Relaxed structures: amorphous SiO2/HfO2 with an oxide layer of 50% Ba and 50% Na

Each slab has the added oxide between SiO2 below and HfO2 above. Learned potentials melted, quenched and relaxed it. DFT then relaxed only its middle, for up to 12 steps.

A slab (Ba4Hf24Na4O102Si24), relaxed in r2SCAN:
158
Lattice="10.5 0 0 0 10.5 0 0 0 29" pbc="T T F"
O 7.656 1.917 5.428
O 2.867 2.865 5.393
O 5.545 3.432 5.359
O 0.218 3.483 5.355
O 0.972 0.906 5.491
O 0.403 8.743 5.548
O 8.999 10.304 5.548
O 10.279 6.094 5.665
O 8.203 4.44 5.764
Si 1.363 2.436 5.882
Si 7.058 3.302 5.976
Si 9.795 4.607 6.115
O 2.228 7.192 6.078
Si 0.024 10.211 6.069
Si 4.264 2.882 6.239
Si 7.805 0.562 6.293
Si 0.621 7.326 6.288
O 6.435 10.212 6.289
O 4.045 9.175 6.538
O 4.459 1.349 6.768
Si 3.308 7.849 7.087
Si 5.028 10.358 7.071
O 4.31 6.599 7.376
O 1.403 2.57 7.503
O 6.815 3.069 7.547
O 4.238 3.925 7.496
O 10.083 4.404 7.727
O 0.079 10.281 7.707
O 8.265 0.832 7.838
O 2.075 5.135 7.908
O 0.199 7.421 7.873
Si 3.682 5.298 8.13
Si 1.043 3.939 8.303
O 2.537 8.238 8.475
O 5.268 10.115 8.65
Si 9.358 0.05 8.759
Si 6.22 3.211 9.02
Si 1.144 7.682 9.169
O 5.223 2.059 9.429
O 8.681 9.358 9.565
O 4.205 5.328 9.655
Na 1.903 0.275 9.752
O 9.951 1.133 9.836
O 1.034 3.566 9.852
O 6.846 4.245 9.94
Si 5.121 0.497 10.017
O 1.326 6.407 10.121
O 0.5 8.799 10.166
O 3.814 0.078 10.775
O 6.462 0.274 10.92
Si 9.497 8.864 10.924
Si 4.679 5.813 11.176
Na 8.54 4.207 11.272
O 6.006 6.731 11.309
Si 1.503 3.347 11.405
Si 9.684 1.241 11.462
O 2.987 2.742 11.464
O 8.65 7.643 11.452
Si 1.743 6.397 11.74
O 3.383 6.703 11.684
O 8.26 1.918 11.842
O 9.709 10.17 11.938
O 0.38 2.248 11.966
O 1.447 4.79 12.14
O 4.692 4.589 12.2
Si 6.784 1.192 12.27
O 5.537 2.226 12.293
Si 7.397 6.88 12.344
Si 4.195 3.093 12.597
O 1.018 7.421 12.646
O 7.96 5.499 12.819
Ba 4.731 9.029 12.81
O 6.911 7.924 13.438
O 6.875 0.329 13.555
O 3.524 2.949 14.019
Na 0.976 8.331 14.657
Na 8.657 5.167 14.896
O 3.129 9.006 14.89
Ba 7.991 9.34 15.278
Ba 2.434 5.098 15.472
Ba 2.413 1.117 15.566
O 0.234 6.518 15.786
O 4.601 7.032 15.938
O 0.282 10.076 16.03
Si 4.134 8.581 16.058
O 5.39 9.643 16.087
O 0.918 3.097 16.243
O 6.123 4.265 16.436
O 7.971 6.697 16.412
Hf 6.197 6.222 16.964
Hf 9.968 6.646 17.494
O 3.57 8.864 17.591
O 6.619 1.328 17.677
O 3.737 4.489 17.664
O 4.047 1.462 17.805
O 9.033 4.718 17.787
O 8.974 8.609 17.764
O 9.55 1.424 17.9
Hf 0.056 3.325 17.942
Hf 10.473 9.997 17.924
Hf 5.437 3.219 17.963
Hf 5.425 10.185 18.112
O 6.288 8.202 18.23
O 1.016 5.268 18.255
O 0.909 8.056 18.36
O 6.265 5.433 18.772
O 1.665 10.492 18.931
O 1.627 2.922 19.172
Hf 8.039 1.41 19.266
Hf 2.704 4.799 19.265
Hf 2.574 8.516 19.311
O 6.866 3.07 19.43
Hf 7.868 8.522 19.45
Hf 2.931 1.454 19.477
Hf 7.978 4.778 19.53
O 6.843 10.267 19.6
O 3.333 6.701 19.731
O 4.127 3.186 19.832
O 9.334 3.156 19.848
O 8.871 6.677 19.756
O 4.077 10.122 19.801
O 9.315 10.118 19.815
O 0.586 1.412 21.433
O 5.835 1.411 21.431
O 0.588 4.912 21.434
O 5.838 4.913 21.433
O 0.587 8.411 21.432
O 5.837 8.411 21.433
O 3.308 1.41 21.627
O 8.559 1.409 21.626
O 3.308 4.908 21.628
O 8.559 4.908 21.628
O 3.309 8.407 21.628
O 8.558 8.409 21.628
Hf 4.422 3.158 21.916
Hf 9.674 3.158 21.916
Hf 4.423 6.658 21.917
Hf 9.673 6.66 21.916
Hf 4.422 10.159 21.915
Hf 9.672 10.159 21.915
Hf 1.836 1.407 23.016
Hf 7.086 1.407 23.016
Hf 1.837 4.907 23.019
Hf 7.087 4.907 23.018
Hf 1.837 8.405 23.018
Hf 7.087 8.406 23.017
O 0.54 3.161 23.39
O 2.982 3.157 23.442
O 5.791 3.161 23.388
O 8.232 3.157 23.441
O 0.54 6.662 23.392
O 2.981 6.655 23.441
O 5.79 6.661 23.392
O 8.231 6.656 23.44
O 0.541 10.161 23.39
O 2.982 10.157 23.439
O 5.79 10.162 23.389
O 8.232 10.157 23.439

A slab (Ba4Hf24Na4O102Si24), relaxed in r2SCAN:
158
Lattice="10.5 0 0 0 10.5 0 0 0 29" pbc="T T F"
O 1.528 5.65 5.266
O 10.086 7.745 5.366
O 4.692 8.739 5.407
O 2.846 0.21 5.515
O 0.362 1.265 5.542
O 2.357 2.89 5.468
O 7.409 8.107 5.454
O 3.949 4.829 5.891
Si 0.961 7.053 5.948
O 2.122 8.178 5.886
O 8.904 10.155 5.935
Si 1.901 1.433 6.03
Si 2.369 4.428 6.021
Si 8.849 8.543 6.087
Si 3.306 9.261 6.114
O 8.444 2.309 6.167
O 6.804 4.389 6.18
Si 5.981 8.136 6.218
Si 9.491 1.085 6.387
Si 5.364 5.053 6.661
O 5.612 6.641 6.701
Si 8.04 3.655 6.99
O 9.398 4.539 7.242
O 1.598 4.3 7.477
O 0.579 6.617 7.465
O 6.166 9.104 7.525
O 1.927 1.31 7.662
O 8.875 8.168 7.661
O 3.611 9.394 7.713
O 9.86 1.13 7.974
Si 0.256 5.11 7.98
O 5.057 4.369 8.092
O 7.438 3.297 8.467
Si 4.966 9.235 8.604
Si 0.757 1.27 8.779
Si 6.087 3.769 9.199
Si 8.931 8.292 9.244
O 5.015 0.069 9.537
O 10.455 5.195 9.557
O 1.094 10.424 9.614
O 4.927 8.022 9.66
O 0.817 2.527 9.78
O 10.419 8.11 9.827
O 8.439 9.747 9.827
O 7.935 7.204 9.941
O 5.634 2.472 10.028
O 6.118 4.982 10.243
O 2.449 8.127 10.337
Si 1.123 9.015 10.405
Si 5.472 1.034 10.718
O 8.576 3.816 11.012
Si 9.772 4.823 11.007
Si 3.941 7.927 10.991
Si 1.301 2.877 11.288
O 6.819 0.452 11.447
O 2.873 3.233 11.363
Si 8.125 10.001 11.387
O 4.124 6.354 11.466
Si 5.442 5.452 11.609
Si 7.97 7.01 11.565
O 0.523 4.168 11.872
O 9.336 6.192 11.862
O 0.883 9.42 11.965
O 4.622 1.445 12.059
O 1.041 1.58 12.21
O 8.009 8.558 12.169
O 4.237 8.926 12.168
O 9.208 0.357 12.25
O 6.675 6.316 12.274
Si 3.939 2.892 12.54
O 5.075 4.114 12.499
Si 0.295 0.237 12.732
Ba 7.563 2.75 12.967
O 3.415 2.641 14.008
Ba 3.326 10.246 14.101
O 0.572 0.062 14.265
Na 1.604 3.888 15.018
O 8.527 1.56 15.09
Ba 8.559 9.441 15.113
O 6.977 4.003 15.175
Na 4.774 3.593 15.651
Ba 5.023 6.878 16.108
Na 0.288 1.183 16.166
O 3.027 8.878 16.193
O 6.406 9.043 16.232
Hf 8.229 3.043 16.266
O 3.013 4.945 16.35
Na 1.426 7.141 16.429
O 10.194 3.501 16.492
O 10.137 8.459 16.713
O 5.157 5.102 17.843
O 7.374 2.306 17.895
O 4.79 0.291 18.045
Hf 3.187 9.461 18.036
O 1.155 0.231 18.064
O 1.178 5.615 18.119
Hf 6.397 9.269 18.163
O 8.409 10.292 18.192
Hf 3.194 4.534 18.293
O 8.353 4.798 18.254
Hf 10.382 4.094 18.425
O 4.652 8.205 18.371
Hf 10.194 9.209 18.463
O 7.407 7.638 18.63
O 1.706 3.043 18.718
O 4.44 2.977 18.883
Hf 6.4 3.95 18.858
O 1.744 8.321 18.913
O 9.83 2.44 19.462
Hf 8.194 1.226 19.68
Hf 1.159 1.347 19.735
Hf 8.307 6.351 19.732
O 9.904 7.689 19.748
Hf 4.898 1.285 19.807
Hf 1.244 6.65 19.855
O 3.012 0.37 20.114
O 2.883 5.427 20.118
O 6.509 10.41 20.112
O 10.057 0.063 20.248
O 6.595 2.456 20.243
O 10.131 5.212 20.221
O 6.687 5.263 20.292
O 1.284 1.23 21.893
O 4.784 1.228 21.895
O 8.287 1.231 21.895
O 1.287 6.478 21.893
O 4.785 6.479 21.89
O 8.285 6.481 21.893
O 1.289 3.952 22.089
O 4.787 3.952 22.09
O 8.287 3.953 22.088
O 1.291 9.203 22.091
O 4.788 9.202 22.091
O 8.287 9.204 22.09
Hf 3.038 5.067 22.377
Hf 6.537 5.067 22.376
Hf 10.038 5.067 22.375
Hf 3.04 10.317 22.38
Hf 6.538 10.318 22.38
Hf 10.039 10.317 22.378
Hf 1.288 2.48 23.478
Hf 4.788 2.482 23.48
Hf 8.288 2.482 23.478
Hf 1.289 7.73 23.477
Hf 4.787 7.729 23.477
Hf 8.286 7.731 23.477
O 3.035 1.189 23.85
O 6.537 1.189 23.85
O 3.04 6.438 23.847
O 6.536 6.437 23.847
O 10.036 6.435 23.848
O 10.038 1.185 23.85
O 3.038 3.63 23.907
O 6.538 3.629 23.904
O 10.038 3.626 23.901
O 3.038 8.879 23.909
O 6.537 8.878 23.905
O 10.038 8.875 23.901

A slab (Ba4Hf24Na4O102Si24), relaxed in r2SCAN:
158
Lattice="10.5 0 0 0 10.5 0 0 0 29" pbc="T T F"
O 2.196 9.582 5.282
O 3.457 1.497 5.421
O 4.907 9.695 5.44
O 2.229 6.995 5.567
O 3.56 4.339 5.664
O 10.252 8.343 5.797
Si 3.481 10.419 5.852
Si 1.383 8.343 6
O 7.583 8.795 6.052
Si 2.72 5.62 6.33
Si 3.714 2.834 6.351
Si 6.082 9.27 6.517
O 9.355 0.16 6.637
O 10.402 2.577 6.562
O 1.267 4.969 6.651
Si 9.071 9.065 6.708
O 5.261 2.635 6.871
O 6.335 0.138 7.332
Si 0.986 3.529 7.325
Si 9.438 1.567 7.418
O 2.467 2.821 7.448
O 5.471 8.047 7.381
O 3.37 10.364 7.492
O 7.912 2.169 7.57
O 3.667 6.087 7.577
O 1.453 8.596 7.606
Si 6.341 1.71 7.687
O 9.073 8.654 8.296
Si 4.519 7.212 8.389
Si 2.511 9.425 8.51
O 0.241 3.894 8.699
O 10.253 1.353 8.812
O 9.43 6.233 9.037
O 3.45 8.221 9.1
O 6.011 1.631 9.249
Si 8.741 7.65 9.492
O 5.106 6.309 9.586
O 1.789 10.274 9.62
Si 10.139 4.971 9.798
Na 2.893 5.27 9.79
O 7.182 7.573 9.881
Si 0.723 0.92 10.065
O 1.601 2.204 10.502
O 9.015 4.054 10.527
O 0.825 5.625 10.747
O 9.378 8.498 10.654
Si 5.8 1.725 10.832
Si 6.109 6.777 10.832
O 4.197 1.674 10.998
O 6.548 3.095 11.226
O 0.015 0.224 11.366
Si 2.906 2.577 11.442
O 6.974 5.525 11.439
O 3.303 4.096 11.479
Si 7.749 4.115 11.525
O 6.474 0.61 11.832
Si 10.175 9.174 11.828
O 0.984 8.194 11.997
O 5.341 7.379 12.067
Si 0.598 6.531 12.202
O 9.56 6.392 12.439
O 2.467 2.05 12.918
O 8.299 3.833 13.017
O 9.149 9.247 13.097
Na 3.387 8.883 13.16
O 1.623 6.133 13.396
Si 6.242 0.603 13.465
O 4.615 0.542 13.599
Ba 4.063 5.07 13.731
Ba 7.634 6.59 13.959
O 6.847 1.964 14.143
Si 3.427 1.533 14.166
Na 0.492 2.087 14.312
O 6.789 9.898 14.365
Si 7.845 3.227 14.47
Si 9.375 9.285 14.711
O 2.395 0.525 14.843
O 4.062 2.781 14.893
O 0.297 8.527 14.88
O 9.674 0.266 15.21
O 7.05 4.359 15.293
O 9.121 2.795 15.359
O 9.934 5.572 15.36
Hf 1.102 6.665 15.466
O 2.591 8.395 15.46
O 5.667 7.447 15.686
O 8.448 8.418 15.769
O 2.876 5.87 16.039
Hf 1.309 9.983 16.126
Hf 6.487 9.217 16.304
Hf 3.917 7.531 16.625
O 0.821 1.539 16.673
Ba 5.758 2.638 16.962
Hf 9.246 4.577 16.982
Hf 9.253 1.306 17.099
O 4.734 9.498 17.178
O 7.404 0.37 17.424
O 0.483 7.205 17.356
O 10.123 9.793 17.57
O 8.321 2.973 17.75
O 0.478 4.211 17.842
O 2.157 9.701 17.84
O 3.392 2.605 17.884
Hf 9.162 7.93 17.905
O 8.51 6.029 18.095
O 7.182 8.446 18.072
Hf 1.424 2.538 18.351
O 3.771 7.451 18.566
O 10.231 1.432 19.013
Hf 3.743 9.45 19.184
O 5.249 0.613 19.302
Hf 6.975 9.952 19.447
Hf 0.634 10.12 19.442
Ba 1.826 6.006 19.498
O 2.334 0.806 19.65
Hf 3.993 2.206 19.741
Na 6.69 5.715 19.677
O 9.157 8.93 19.8
O 5.481 3.427 19.994
O 5.594 8.73 20.05
O 2.214 3.416 20.059
O 1.994 8.688 20.093
O 0.34 4.85 21.669
O 3.839 4.848 21.671
O 7.341 4.85 21.67
O 0.339 10.098 21.651
O 3.836 10.097 21.651
O 7.338 10.098 21.653
O 0.341 2.327 21.86
O 3.844 2.324 21.86
O 7.343 2.326 21.861
O 0.34 7.572 21.852
O 3.841 7.572 21.854
O 7.34 7.571 21.853
Hf 2.09 8.689 22.136
Hf 5.591 8.689 22.136
Hf 9.091 8.687 22.136
Hf 2.093 3.441 22.156
Hf 5.592 3.441 22.157
Hf 9.091 3.442 22.156
Hf 0.342 0.852 23.239
Hf 3.842 0.85 23.239
Hf 7.342 0.852 23.24
Hf 0.34 6.108 23.249
Hf 3.84 6.109 23.25
Hf 7.34 6.108 23.25
O 2.088 4.816 23.625
O 5.59 4.817 23.624
O 9.089 4.816 23.625
O 2.092 10.063 23.604
O 5.589 10.063 23.603
O 9.094 10.061 23.604
O 2.092 2.002 23.675
O 5.594 2.001 23.678
O 9.092 2.001 23.678
O 2.089 7.258 23.669
O 5.59 7.259 23.671
O 9.09 7.257 23.671

A slab (Ba4Hf24Na4O102Si24), relaxed in r2SCAN:
158
Lattice="10.5 0 0 0 10.5 0 0 0 29" pbc="T T F"
O 2.8 1.732 5.263
O 3.78 4.45 5.356
O 2.109 9.531 5.496
O 5.702 6.305 5.611
O 2.849 6.98 5.688
Si 3.501 2.99 6.045
Si 4.111 5.93 6.007
O 8.087 7.658 6.081
Si 2.239 0.499 6.194
Si 1.842 8.138 6.337
O 0.204 7.961 6.394
O 4.866 2.257 6.535
O 8.111 5.045 6.484
Si 7.133 6.383 6.483
O 0.777 1.049 6.62
O 9.102 10.183 6.599
O 8.94 2.442 6.908
Si 9.228 8.556 6.851
Si 9.775 1.052 7.208
O 2.535 3.349 7.31
O 3.264 0.193 7.475
Si 8.142 3.76 7.509
O 4.159 5.885 7.631
O 6.579 3.515 7.787
O 2.259 8.384 7.906
Si 5.511 2.351 8.01
O 6.653 6.576 8.025
O 4.837 8.443 8.039
O 8.918 8.432 8.441
Si 3.508 9.333 8.369
Si 5.133 6.892 8.474
O 6.283 1.079 8.655
O 9.939 0.973 8.828
Si 2.794 3.078 8.879
O 8.663 4.085 9.02
O 4.367 2.756 9.078
O 1.86 1.842 9.395
O 2.462 4.286 9.916
Si 8.315 8.219 9.899
O 3.523 9.681 9.935
Si 0.517 1.181 10.008
O 5.076 6.592 10
O 7.103 9.344 9.963
Si 6.694 0.417 10.117
O 7.936 6.633 10.24
Si 8.769 5.166 10.259
O 10.254 5.735 10.458
O 0.86 10.235 10.643
O 7.708 1.474 10.836
O 10.285 2.154 11.096
O 9.255 8.721 11.104
O 5.452 0.359 11.193
O 8.345 4.072 11.422
Si 4.141 9.838 11.446
Na 5.279 3.134 11.621
Si 2.562 4.483 11.568
Si 4.749 6.735 11.55
Si 8.776 2.463 11.675
O 1.067 7.687 11.677
Si 0.252 9.118 11.693
O 3.458 5.844 11.769
O 4.637 8.314 11.902
Si 0.263 6.255 11.963
O 3.132 3.2 12.304
O 1.221 4.986 12.335
O 5.973 6.136 12.408
Na 7.797 7.563 12.75
O 3.353 10.365 12.695
O 9.627 6.411 13.041
O 0.153 9.771 13.122
Na 1.53 1.115 13.25
O 8.652 2.231 13.227
O 5.936 3.841 13.753
Na 8.605 4.531 13.887
Si 5.747 5.417 13.919
Ba 6.586 0.959 14.054
O 4.349 5.896 14.522
O 6.95 8.827 14.478
O 6.991 6.144 14.745
Ba 3.567 8.389 14.672
Ba 3.388 3.491 15.017
Ba 10.282 9.07 15.445
Si 6.928 7.613 15.527
O 1.522 1.093 15.77
O 5.074 1.697 15.813
O 1.609 7.259 15.883
O 8.281 7.602 16.439
O 5.576 7.671 16.451
Hf 1.588 1.35 17.636
O 3.198 2.663 17.604
O 3.379 5.308 17.612
Hf 1.605 6.504 17.637
O 3.496 0.11 17.714
O 10.074 0.072 17.697
O 6.897 0.241 17.728
Hf 5.1 1.562 17.709
O 10.308 2.6 17.719
O 7.019 2.815 17.658
O 10.322 5.324 17.68
O 6.855 5.726 17.967
Hf 4.92 6.642 18.085
Hf 8.786 6.631 18.14
Hf 8.582 1.623 18.168
O 0.152 7.81 18.298
O 3.051 7.763 18.36
O 5.32 8.254 19.233
O 5.093 2.995 19.288
Hf 3.262 3.971 19.256
Hf 10.441 3.992 19.303
Hf 6.832 4.126 19.264
O 8.373 8.271 19.262
Hf 10.188 9.44 19.307
Hf 3.504 9.464 19.295
Hf 6.815 9.563 19.338
O 1.588 2.821 19.535
O 8.602 2.961 19.641
O 1.576 10.336 19.588
O 1.599 5.411 19.697
O 5.114 0.257 19.784
O 8.577 0.284 19.804
O 5.024 5.465 19.778
O 8.665 5.454 19.799
O 3.342 4.291 21.428
O 6.842 4.29 21.43
O 10.342 4.292 21.431
O 3.343 9.539 21.429
O 6.842 9.54 21.429
O 10.341 9.541 21.428
O 3.342 1.566 21.624
O 6.843 1.567 21.626
O 10.342 1.568 21.625
O 3.342 6.817 21.626
O 6.844 6.816 21.626
O 10.343 6.819 21.622
Hf 1.591 0.455 21.911
Hf 5.092 0.454 21.913
Hf 8.591 0.456 21.913
Hf 1.592 5.705 21.914
Hf 5.092 5.705 21.914
Hf 8.593 5.704 21.913
Hf 3.342 3.04 23.012
Hf 6.842 3.042 23.014
Hf 10.343 3.041 23.014
Hf 3.343 8.291 23.013
Hf 6.844 8.289 23.013
Hf 10.343 8.29 23.012
O 1.591 1.894 23.436
O 5.092 1.894 23.438
O 8.593 1.896 23.438
O 1.595 4.335 23.386
O 5.088 4.335 23.387
O 8.589 4.337 23.388
O 1.591 7.144 23.438
O 5.093 7.144 23.438
O 8.595 7.144 23.438
O 1.59 9.585 23.384
O 5.092 9.585 23.386
O 8.591 9.585 23.386

A slab (Ba4Hf24Na4O102Si24), relaxed in r2SCAN:
158
Lattice="10.5 0 0 0 10.5 0 0 0 29" pbc="T T F"
O 2.996 5.014 5.176
O 5.246 6.572 5.517
O 5.366 3.873 5.577
Si 4.455 5.193 5.879
O 0.257 4.085 6.141
O 7.318 8.254 6.112
Si 1.819 4.564 6.244
O 7.016 1.911 6.316
O 10.146 8.079 6.466
Si 5.887 7.631 6.602
O 3.101 0.407 6.697
Si 5.922 2.995 6.837
O 2.465 3.141 6.765
O 1.563 6.036 6.907
Si 8.675 8.676 6.949
O 4.772 8.794 6.854
O 8.685 10.321 6.998
Si 8.118 1.306 7.35
Si 0.922 7.451 7.346
O 2.119 8.527 7.283
Si 3.167 1.871 7.445
Si 3.418 9.474 7.43
O 9.255 2.443 7.461
O 4.248 5.209 7.537
O 4.739 2.2 7.593
Si 10.026 3.853 7.594
O 6.521 4.073 7.928
O 9.201 5.213 7.994
O 6.17 6.789 7.975
Si 5.619 5.339 8.447
O 8.483 7.932 8.375
O 0.644 3.569 8.748
O 7.323 1.287 8.764
O 0.328 7.123 8.84
O 2.486 1.594 8.901
Si 9.276 6.598 8.893
O 3.622 9.763 9.033
Si 2.981 0.424 9.951
O 8.237 3.486 9.968
O 5.484 5.33 10.028
Si 7.397 2.136 10.173
O 8.488 6.199 10.217
Si 0.582 3.452 10.398
Ba 6.928 9.052 10.381
O 5.931 2.54 10.705
O 0.093 1.959 10.799
O 1.788 0.052 10.949
O 4.263 0.659 10.883
O 2.061 3.73 11.025
Si 8.503 4.756 10.961
O 9.278 8.826 11.022
O 10.103 4.505 11.239
O 8.006 1.154 11.296
Si 5.846 5.758 11.605
O 6.068 7.306 11.745
Si 5.049 1.717 11.789
Si 0.799 0.954 11.88
O 7.265 4.881 11.988
O 4.035 2.658 12.548
Si 2.555 3.268 12.512
O 4.665 5.223 12.544
Si 9.44 9.134 12.557
O 5.958 0.872 12.817
O 10.414 10.495 12.789
Si 7.625 0.89 12.902
O 1.589 1.985 12.903
O 7.972 9.799 13.091
O 9.88 7.925 13.513
Na 0.827 6.197 13.629
O 2.503 4.402 13.65
O 2.923 7.003 13.729
Si 3.716 5.648 13.873
O 8.113 1.888 13.993
Ba 5.656 8.045 14.514
O 7.838 7.031 14.92
O 4.654 5.595 15.155
Si 9.307 7.609 15.151
Ba 7.008 4.302 15.314
Na 9.489 0.716 15.364
Na 5.858 0.806 15.401
O 10.254 6.376 15.659
Ba 2.465 2.491 15.822
Na 2.311 8.138 15.76
O 9.645 9.095 15.758
O 4.928 2.65 15.887
O 4.468 9.613 15.852
O 0.724 0.926 17.33
O 0.785 4.113 17.493
O 8.749 4.176 17.52
O 5.959 7.698 17.511
O 5.999 0.732 17.619
O 8.749 0.832 17.6
O 6.05 4.398 17.627
O 0.786 7.817 17.599
O 3.453 0.935 17.665
O 3.499 4.274 17.664
O 3.455 7.665 17.659
O 8.78 7.676 17.717
Hf 10.124 6.004 17.805
Hf 4.766 9.505 17.812
Hf 4.909 2.544 17.915
Hf 10 9.457 17.867
Hf 4.78 6.021 18.02
Hf 10.047 2.517 18.081
Hf 7.382 0.723 19.136
Hf 7.361 7.75 19.136
Hf 2.163 0.785 19.167
Hf 2.169 4.244 19.172
Hf 7.449 4.312 19.162
Hf 2.126 7.798 19.16
O 6.365 2.537 19.349
O 1.042 5.983 19.272
O 6.282 9.471 19.335
O 0.995 9.609 19.281
O 1.015 2.489 19.456
O 8.843 5.919 19.548
O 6.246 6.042 19.464
O 3.513 9.533 19.547
O 8.827 2.544 19.647
O 3.566 2.559 19.63
O 3.546 5.998 19.636
O 8.805 9.527 19.553
O 2.404 0.778 21.284
O 7.654 0.779 21.273
O 2.405 4.257 21.282
O 7.655 4.256 21.275
O 2.417 7.767 21.279
O 7.668 7.767 21.27
O 4.933 0.769 21.479
O 10.185 0.769 21.48
O 4.934 4.262 21.479
O 10.185 4.262 21.48
O 4.944 7.766 21.467
O 10.195 7.765 21.47
Hf 3.816 2.516 21.77
Hf 9.068 2.515 21.763
Hf 3.829 6.015 21.761
Hf 9.081 6.013 21.757
Hf 3.828 9.517 21.763
Hf 9.081 9.516 21.755
Hf 1.158 0.767 22.871
Hf 6.411 0.768 22.862
Hf 1.16 4.262 22.87
Hf 6.412 4.262 22.863
Hf 1.166 7.764 22.864
Hf 6.418 7.765 22.855
O 7.705 2.517 23.242
O 2.462 6.014 23.234
O 7.713 6.014 23.225
O 2.462 9.518 23.235
O 7.713 9.519 23.224
O 0.011 2.515 23.293
O 2.454 2.518 23.252
O 5.263 2.517 23.292
O 0.021 6.018 23.288
O 5.273 6.02 23.283
O 0.021 9.512 23.286
O 5.274 9.513 23.285

A slab (Ba4Hf24Na4O102Si24), relaxed in r2SCAN:
158
Lattice="10.5 0 0 0 10.5 0 0 0 29" pbc="T T F"
O 10.183 8.895 5.277
O 0.717 1.18 5.501
O 9.416 6.224 5.549
O 10.373 3.712 5.626
O 7.665 4.291 5.898
O 4.187 0.811 5.995
O 5.076 3.48 6.04
Si 9.2 7.764 6.043
Si 0.645 10.102 5.973
O 7.568 8.087 6.097
O 2.205 9.547 6.128
O 2.51 2.918 6.177
Si 9.216 4.729 6.202
Si 0.905 2.618 6.303
O 4.89 8.663 6.45
Si 3.995 2.358 6.569
Si 6.223 4.49 6.646
O 5.842 6.102 6.608
Si 3.746 9.859 6.669
Si 6.169 7.696 6.906
O 10.27 10.38 7.306
O 9.73 7.758 7.578
O 8.376 1.603 7.702
O 9.373 4.705 7.832
O 0.59 2.769 7.923
O 4.166 2.169 8.19
O 6.368 3.982 8.174
Si 9.988 9.17 8.32
O 3.679 10.112 8.289
O 6.127 0.39 8.471
O 6.428 7.874 8.53
Si 7.805 0.578 8.683
Si 10.389 3.931 8.845
O 0.977 9.071 8.94
Si 4.596 0.791 8.952
O 8.571 9.499 8.997
O 1.221 4.512 9.56
Si 5.928 4.487 9.662
Si 7.085 7.319 9.924
O 1.859 6.937 9.994
O 9.494 3.335 10.063
O 6.869 5.722 10.057
Na 2.169 2.337 10.224
O 4.466 5.019 10.247
O 8.05 1.057 10.314
O 8.654 7.368 10.335
Si 1.415 8.447 10.35
O 4.556 1.033 10.532
O 6.117 3.176 10.586
Si 1.363 5.611 10.723
Si 9.171 2.027 10.942
O 2.639 9.204 11.016
O 6.334 8.166 11.105
Na 6.473 10.352 11.246
O 0.11 1.316 11.284
Si 5.064 2.317 11.466
O 10.443 5.777 11.474
O 0.216 8.369 11.455
Si 9.581 7.189 11.652
Si 4.053 5.391 11.814
O 2.41 5.216 11.873
O 3.699 2.921 11.964
O 4.179 7.022 12
O 2.385 0.761 12.418
O 8.613 2.45 12.425
Si 5.349 8.063 12.434
O 4.661 9.573 12.483
Si 3.034 9.775 12.483
O 6.045 1.719 12.61
Si 0.887 1.359 12.761
O 8.951 7.09 13.086
O 1.147 2.897 13.156
O 4.622 4.817 13.198
Si 7.362 2.239 13.444
Na 2.406 6.883 13.785
O 6.107 7.772 13.771
O 2.474 9.093 13.819
O 0.148 0.442 13.856
Hf 3.116 3.339 14.028
Ba 10.013 4.665 14.2
O 7.282 3.599 14.307
Na 6.345 5.65 14.432
O 7.439 1.147 14.639
Ba 8.187 9.013 14.677
O 2.233 4.851 14.829
O 2.424 1.575 15.159
Hf 1.369 10.139 15.306
O 0.291 8.364 15.389
O 4.581 2.918 15.462
Hf 6.62 2.497 16.092
O 8.243 6.822 16.269
O 2.92 10.022 16.748
Hf 3.496 1.577 16.884
O 10.468 5.162 16.935
O 0.396 0.306 16.961
O 6.787 4.282 16.991
Hf 10.219 7.302 16.97
Ba 2.982 5.621 17.229
O 5.425 1.375 17.294
O 8.174 1.845 17.432
O 5.383 6.738 17.686
Hf 7.258 6.056 17.793
O 9.227 9.01 17.81
O 1.452 7.75 17.923
O 2.866 3.262 17.996
Hf 9.517 0.633 18.314
Hf 2.172 9.517 18.592
Hf 9.8 4.48 18.692
O 9.376 6.58 18.747
O 2.758 1.002 18.879
O 0.039 2.429 18.905
Ba 6.376 2.579 19.32
O 7.089 7.582 19.396
O 7.868 4.713 19.459
O 3.837 8.852 19.491
Hf 1.892 2.703 19.585
Hf 5.055 7.293 19.567
Hf 8.869 8.39 19.658
O 0.441 10.037 19.728
O 0.868 4.694 19.792
O 4.201 5.51 19.832
O 7.997 10.29 19.756
O 2.338 1.323 21.427
O 5.837 1.32 21.427
O 9.344 1.325 21.429
O 2.337 6.572 21.425
O 5.841 6.569 21.423
O 9.348 6.574 21.426
O 2.335 4.045 21.624
O 5.837 4.042 21.62
O 9.338 4.045 21.62
O 2.339 9.295 21.627
O 5.838 9.292 21.621
O 9.34 9.295 21.626
Hf 0.587 5.162 21.91
Hf 4.085 5.157 21.906
Hf 7.586 5.157 21.908
Hf 0.589 10.41 21.913
Hf 4.088 10.408 21.912
Hf 7.587 10.407 21.913
Hf 2.334 2.572 23.012
Hf 5.835 2.571 23.012
Hf 9.338 2.574 23.013
Hf 2.338 7.821 23.012
Hf 5.838 7.819 23.01
Hf 9.341 7.823 23.014
O 0.588 1.28 23.385
O 4.086 1.275 23.385
O 7.584 1.276 23.384
O 0.584 3.722 23.439
O 4.086 3.717 23.433
O 7.586 3.718 23.435
O 0.588 6.528 23.386
O 4.089 6.524 23.379
O 7.589 6.525 23.379
O 0.59 8.971 23.442
O 4.09 8.965 23.437
O 7.586 8.967 23.438
